Relaxed surfaces of CsTeVO6 (Ima2)

Miller indices refer to the conventional cell with roughly a = 7.1 Å, b = 10.0 Å, c = 7.1 Å. A slab's termination, or an adsorbate's site, needn't be the most stable one. Unless it was free, the lattice is the bulk crystal's, which may come from another functional.

A (001) slab (6 Cs, 36 O, 6 Te and 6 V atoms), relaxed in r2SCAN with the first 22 atoms held:
54
Lattice="7.1159 0 0 0 9.8862 0 0 0 27.3333" pbc="T T F"
O 4.003 3.699 11.841
O 6.671 3.699 11.841
O 0.445 6.187 11.841
O 3.113 6.187 11.841
Cs 1.779 1.182 13.153
O 1.779 4.168 13.221
Te 0 4.943 13.217
Te 3.558 4.943 13.217
O 5.337 5.719 13.221
Cs 5.337 8.704 13.153
O 5.337 1.835 13.263
O 1.779 8.052 13.263
O 4.014 3.696 14.594
O 6.66 3.696 14.594
O 0.456 6.19 14.594
O 3.102 6.19 14.594
V 5.337 2.368 14.791
V 1.779 7.518 14.791
O 4.003 1.244 15.492
O 6.671 1.244 15.492
O 0.445 8.642 15.492
O 3.113 8.642 15.492
O 3.781 0.347 7.916
O 0.223 9.539 7.916
O 5.245 3.285 9.575
Cs 1.812 3.639 9.576
Cs 5.37 6.247 9.576
O 1.687 6.602 9.575
Te 3.641 0.033 9.663
Te 0.083 9.853 9.663
O 1.854 0.768 9.867
O 5.412 9.119 9.867
O 6.736 1.434 10.717
O 3.178 8.453 10.717
O 4.081 1.298 10.964
O 0.523 8.588 10.964
V 5.331 2.709 11.072
V 1.773 7.178 11.072
O 1.779 0.733 16.812
O 5.337 3.233 16.826
O 1.779 6.653 16.826
O 5.337 9.153 16.812
Te 0 0 16.862
Te 3.558 0 16.862
Cs 1.781 3.733 17.105
Cs 5.339 6.153 17.105
O 3.898 1.287 18.236
O 6.776 1.288 18.236
O 0.34 8.599 18.236
O 3.218 8.599 18.236
V 5.337 2.385 18.265
V 1.779 7.501 18.265
O 5.335 3.45 19.453
O 1.777 6.436 19.453

A (001) slab (6 Cs, 36 O, 6 Te and 6 V atoms), relaxed in r2SCAN with the first 18 atoms held:
54
Lattice="7.1159 0 0 0 9.8862 0 0 0 26.0212" pbc="T T F"
Cs 1.779 1.182 11.841
Cs 5.337 8.704 11.841
O 1.779 4.168 11.909
Te 0 4.943 11.905
Te 3.558 4.943 11.905
O 5.337 5.719 11.909
O 5.337 1.835 11.951
O 1.779 8.052 11.951
O 4.014 3.696 13.282
O 6.66 3.696 13.282
O 0.456 6.19 13.282
O 3.102 6.19 13.282
V 5.337 2.368 13.479
V 1.779 7.518 13.479
O 4.003 1.244 14.18
O 6.671 1.244 14.18
O 0.445 8.642 14.18
O 3.113 8.642 14.18
O 5.337 3.146 8.217
O 1.779 6.74 8.217
Te 0 0 8.319
Te 3.558 0 8.319
O 1.779 0.864 8.502
Cs 1.779 3.746 8.516
Cs 5.337 6.14 8.516
O 5.337 9.022 8.502
O 4.031 1.297 9.602
O 6.643 1.297 9.602
O 0.473 8.589 9.602
O 3.085 8.589 9.602
V 5.337 2.642 9.757
V 1.779 7.245 9.757
O 4.014 3.733 10.478
O 6.66 3.733 10.478
O 0.456 6.153 10.478
O 3.102 6.153 10.478
Te 0 0 15.541
Te 3.558 0 15.541
O 1.779 0.759 15.532
O 5.337 9.127 15.532
O 5.337 3.22 15.585
O 1.779 6.666 15.585
Cs 1.779 3.695 16.558
Cs 5.337 6.192 16.558
O 3.948 1.264 16.932
O 6.726 1.264 16.932
O 0.39 8.622 16.932
O 3.168 8.622 16.932
V 5.337 2.43 17.008
V 1.779 7.456 17.008
O 4.611 3.543 18.258
O 6.063 3.543 18.258
O 1.053 6.343 18.258
O 2.505 6.343 18.258

A (013) slab (10 Cs, 60 O, 10 Te and 10 V atoms), relaxed in r2SCAN with the first 33 atoms held:
90
Lattice="7.1159 0 0 3.5579 15.2722 0 0 0 28.1975" pbc="T T F"
O 3.113 8.298 12.322
O 7.56 8.298 12.322
Cs 8.895 13.352 12.429
O 5.337 14.012 12.38
V 5.337 4.624 12.505
O 4.014 3.287 12.631
O 6.66 3.287 12.631
O 4.003 5.883 12.917
O 6.671 5.883 12.917
Cs 5.337 11.056 12.995
O 0.456 0.865 13.228
O 3.102 0.865 13.228
O 8.895 10.449 13.257
V 5.337 14.895 13.736
O 5.337 8.174 13.774
Te 3.558 7.419 13.955
Te 7.116 7.419 13.955
O 1.779 6.668 14.145
O 5.337 4.412 14.744
O 4.003 13.971 14.686
O 6.671 13.971 14.686
Cs 1.779 3.753 14.793
V 8.895 10.296 14.869
O 3.102 8.96 14.995
O 7.572 8.96 14.995
O 3.113 11.556 15.28
O 7.56 11.556 15.28
Cs 5.337 1.457 15.358
O 1.779 0.849 15.621
O 4.014 6.538 15.591
O 6.66 6.538 15.591
V 5.337 5.295 16.1
O 8.895 13.846 16.138
Cs 9.643 14.598 7.497
O 3.595 11.422 7.572
O 5.326 2.008 7.677
O 5.324 4.568 8.266
O 5.415 14.35 8.496
V 5.329 3.073 8.902
Te 7.103 11.414 9.276
Te 3.562 11.466 9.371
O 8.92 12.252 9.439
O 5.26 10.61 9.619
O 3.868 2.722 9.97
O 6.802 2.721 9.961
Cs 1.78 5.003 9.957
O 8.885 8.022 9.995
Cs 5.307 7.646 10.117
V 5.401 14.321 10.091
O 4.045 12.973 10.346
O 6.634 12.873 10.355
O 0.482 0.248 10.519
O 3.153 0.223 10.558
O 7.539 10.241 10.69
O 3.049 10.259 10.726
O 5.338 4.831 10.929
V 8.875 9.016 11.254
O 1.787 2.524 11.521
Te 3.56 1.771 11.585
Te 7.135 1.766 11.574
O 5.348 1.025 11.729
Te 3.559 13.065 16.297
Te 7.096 13.111 16.3
O 5.338 12.328 16.472
O 3.851 4.138 16.836
O 6.519 4.305 17.132
V 1.657 0.639 17.208
Cs 5.23 9.386 17.223
O 8.957 9.97 17.175
O 3.995 14.62 17.375
O 6.637 14.647 17.357
O 7.528 1.925 17.509
Cs 1.686 7.075 17.775
O 5.047 6.435 17.986
O 3.156 12.243 17.966
O 7.535 12.232 17.974
O 2.922 1.664 18.305
O 1.702 4.149 18.354
V 8.856 11.09 18.362
Te 3.467 3.434 18.478
O 5.187 2.648 18.807
Te 7.061 3.354 18.754
V 5.165 5.923 19.579
Cs 9.006 15 19.622
O 6.675 4.989 19.743
O 3.771 4.706 19.84
O 8.381 10.215 19.852
O 2.59 10.772 19.952
O 7.504 2.354 20.178
O 5.116 7.189 20.54

A (011) slab (8 Cs, 48 O, 8 Te and 8 V atoms), relaxed in r2SCAN with the first 26 atoms held:
72
Lattice="7.101 0 0 0.0298 12.3164 0 0 0 28.1274" pbc="T T F"
O 0.347 1.855 13.142
O 3.912 8.013 13.142
O 3.131 1.785 13.232
O 5.359 5.634 13.232
O 6.696 7.943 13.232
O 1.823 11.792 13.232
V 0.069 6.127 13.336
V 3.635 12.285 13.336
Te 7.099 0.001 13.599
Te 1.78 3.08 13.599
Te 3.563 6.16 13.599
Te 5.346 9.239 13.599
O 5.294 0.519 13.966
O 0.432 4.388 13.966
O 1.758 6.678 13.966
O 3.998 10.546 13.966
O 3.209 4.309 14.064
O 6.775 10.467 14.064
O 0.386 0.303 15.448
O 1.712 2.593 15.448
O 3.952 6.462 15.448
O 5.277 8.751 15.448
O 3.029 0.302 15.484
O 6.594 6.46 15.484
Cs 5.322 3.085 15.783
Cs 1.787 9.244 15.783
O 1.745 8.093 8.348
O 2.927 7.861 8.641
O 4.488 11.32 9.294
O 1.224 5.245 9.464
O 5.178 0.219 9.564
O 3.544 4.123 9.705
Cs 5.762 6.925 9.656
O 6.971 10.377 9.665
Cs 2.063 0.883 9.815
V 5.807 11.05 10.547
V 2.329 4.792 10.571
Cs 5.511 2.951 11.387
Cs 1.89 9.174 11.448
O 1.761 3.466 11.708
O 3.184 5.978 11.712
O 5.389 9.7 11.72
O 6.796 12.107 11.724
O 0.459 5.923 11.801
O 4.023 12.026 11.8
V 1.861 1.005 16.381
V 5.444 7.144 16.404
Cs 5.171 11.376 17.221
Cs 1.594 5.188 17.456
O 5.192 5.45 17.548
O 0.213 1.95 17.55
O 2.87 2.045 17.593
O 3.805 7.855 17.566
O 1.796 11.984 17.701
O 6.502 7.835 17.759
O 0.167 10.108 18.809
O 5.064 1.761 18.883
O 2.907 9.967 18.92
V 6.861 2.007 19.12
V 3.395 8.259 19.102
O 1.716 7.698 19.345
Te 5.088 5.206 19.383
Te 1.477 11.301 19.429
Te 3.217 2.104 19.451
O 3.531 3.984 19.473
Te 6.848 8.223 19.648
O 7.067 0.345 19.676
O 1.3 2.627 19.81
O 6.256 3.829 19.781
O 3.805 6.413 19.937
O 4.947 8.776 19.861
O 6.543 6.298 19.972
